Crystal record: Li2TlI2Cl (I-42m)

This crystal was modelled from Li2TlI3 (P-4m2; itself a constructed crystal) by replacing 33.3% of the I by Cl in an ordered pattern.

Method
The geometry is from HSE06 (our DFT code, 420 eV cutoff) under symmetry constraints. Values from r2SCAN (our DFT code) and the machine-learned potential MACE-MPA-0 follow a separate relaxation.

Computing times, on virtual CPUs of a shared AMD EPYC server
Method | k-points | One run
HSE06 (our DFT code) | 4×4×4 | 72 s on 4 CPUs
r2SCAN (our DFT code) | 4×4×4 | 72 s on 1 CPU
HISS (our DFT code) | 3×3×3 | 68 s on 2 CPUs
MACE-MPA-0 | n/a | under 1 s on 1 CPU
One run is the wall time to compute the 12-atom cell from scratch, at fixed geometry with those k-points, plus any analysis of its bands, orbitals and charges, which differs between methods. Semilocal runs correct the energies, forces and stresses of HISS (our DFT code) for a coarse k-mesh, and a single run's time leaves them out.

A machine-learned potential finds that this structure, once disturbed, distorts and gains at least 5 meV per atom. Spin-orbit coupling is left out of the properties listed below, though the crystal holds I and Tl. The formation energy's elemental references include the I2 molecule.

Properties
Property | Method and value
Band gap (eV) | HSE06 gives 3.67, r2SCAN gives 3.17
Formation energy (eV/atom) | HSE06 gives −1.319, r2SCAN gives −1.410, MACE-MPA-0 gives −1.282
Volume per atom (Å³) | HSE06 gives 31.56, r2SCAN gives 31.04, MACE-MPA-0 gives 32.20
Harmonic-mean electron mass (m_e) | HSE06 gives 0.487, r2SCAN gives 0.477

In HSE06 the gap is indirect. LDA in the program GPAW disagrees on the volume per atom, giving 27.90 Å³.

Stability
At 0 K, HSE06 finds it unstable against strain.

Structure
The crystal is tetragonal (I-42m). Its primitive cell in POSCAR format:
Li2TlI2Cl
1.0
-4.2507 4.2507 0
-4.2507 -4.2507 0
4.2507 0 10.4802
Li I Cl Tl
4 4 2 2
Direct
0.3856 0.8856 0.3372
0.9516 0.4516 0.3372
0.1144 0.0484 0.6628
0.5484 0.6144 0.6628
0.25 0.25 0.5
0.75 0.75 0.5
0.5908 0.0908 0.1815
0.9092 0.4092 0.8185
0.1012 0.6012 0.2025
0.3988 0.8988 0.7975
0 0 0
0.5 0.5 0